Relaxed crystal structures

V2ReCo (Fm-3m), relaxed in r2SCAN:
{"group": "Fm-3m", "cell": {"a": 5.922}, "sites": [["Co", "4a", 0, 0, 0], ["Re", "4b", 0.5, 0.5, 0.5], ["V", "8c", 0.25, 0.25, 0.25]]}

Ti2ReCo (Fm-3m), relaxed in r2SCAN:
{"group": "Fm-3m", "cell": {"a": 6.088}, "sites": [["Co", "4a", 0, 0, 0], ["Re", "4b", 0.5, 0.5, 0.5], ["Ti", "8c", 0.25, 0.25, 0.25]]}

V3Re4Co (Im-3m), relaxed in r2SCAN:
{"group": "Im-3m", "cell": {"a": 6.009}, "sites": [["Co", "2a", 0, 0, 0], ["V", "6b", 0, 0.5, 0.5], ["Re", "8c", 0.25, 0.25, 0.25]]}

V2ReCo (P4/mmm), relaxed in r2SCAN:
{"group": "P4/mmm", "cell": {"a": 2.998, "c": 5.779}, "sites": [["Co", "1a", 0, 0, 0], ["Re", "1b", 0, 0, 0.5], ["V", "2h", 0.5, 0.5, 0.2421]]}

V2CoOs (P4/mmm), relaxed in r2SCAN:
{"group": "P4/mmm", "cell": {"a": 2.984, "c": 5.768}, "sites": [["Co", "1a", 0, 0, 0], ["Os", "1b", 0, 0, 0.5], ["V", "2h", 0.5, 0.5, 0.237]]}

V2WCo (P4/mmm), relaxed in r2SCAN:
{"group": "P4/mmm", "cell": {"a": 3.022, "c": 5.843}, "sites": [["Co", "1a", 0, 0, 0], ["W", "1b", 0, 0, 0.5], ["V", "2h", 0.5, 0.5, 0.2421]]}

VW2Co (P4/mmm), relaxed in PBEsol:
{"group": "P4/mmm", "cell": {"a": 3.05, "c": 5.852}, "sites": [["Co", "1a", 0, 0, 0], ["V", "1b", 0, 0, 0.5], ["W", "2h", 0.5, 0.5, 0.2479]]}

TaCo2Be (P4/mmm), relaxed in PBEsol:
{"group": "P4/mmm", "cell": {"a": 2.757, "c": 5.883}, "sites": [["Be", "1a", 0, 0, 0], ["Ta", "1b", 0, 0, 0.5], ["Co", "2h", 0.5, 0.5, 0.2078]]}

Ti2ReCo2Be (P4/mmm), relaxed in PBEsol:
{"group": "P4/mmm", "cell": {"a": 2.931, "c": 8.476}, "sites": [["Be", "1a", 0, 0, 0], ["Co", "2h", 0.5, 0.5, 0.1406], ["Ti", "2g", 0, 0, 0.3093], ["Re", "1d", 0.5, 0.5, 0.5]]}

Ti2ReCo2Be (P4/mmm), relaxed in r2SCAN:
{"group": "P4/mmm", "cell": {"a": 2.983, "c": 8.477}, "sites": [["Be", "1a", 0, 0, 0], ["Co", "2h", 0.5, 0.5, 0.14], ["Ti", "2g", 0, 0, 0.3116], ["Re", "1d", 0.5, 0.5, 0.5]]}

Ti4Re2Co3Be (P4/mmm), relaxed in r2SCAN:
{"group": "P4/mmm", "cell": {"a": 3.022, "c": 14.519}, "sites": [["Be", "1a", 0, 0, 0], ["Co", "2h", 0.5, 0.5, 0.0814], ["Ti", "2g", 0, 0, 0.1809], ["Re", "2h", 0.5, 0.5, 0.2901], ["Ti", "2g", 0, 0, 0.396], ["Co", "1d", 0.5, 0.5, 0.5]]}

Ti2WCo (P4/mmm), relaxed in r2SCAN:
{"group": "P4/mmm", "cell": {"a": 3.078, "c": 6.183}, "sites": [["Co", "1a", 0, 0, 0], ["W", "1b", 0, 0, 0.5], ["Ti", "2h", 0.5, 0.5, 0.2399]]}

V2ReCo (P4/mmm), relaxed in r2SCAN:
{"group": "P4/mmm", "cell": {"a": 2.991, "c": 11.624}, "sites": [["V", "1a", 0, 0, 0], ["Co", "2h", 0.5, 0.5, 0.1216], ["V", "2g", 0, 0, 0.2406], ["Re", "2h", 0.5, 0.5, 0.3689], ["V", "1b", 0, 0, 0.5]]}

V2ReCo (P42/mmc), relaxed in r2SCAN:
{"group": "P4_2/mmc", "cell": {"a": 4.62, "c": 4.842}, "sites": [["Co", "2c", 0, 0.5, 0], ["Re", "2e", 0, 0, 0.25], ["V", "4k", 0.2508, 0.5, 0.5]]}
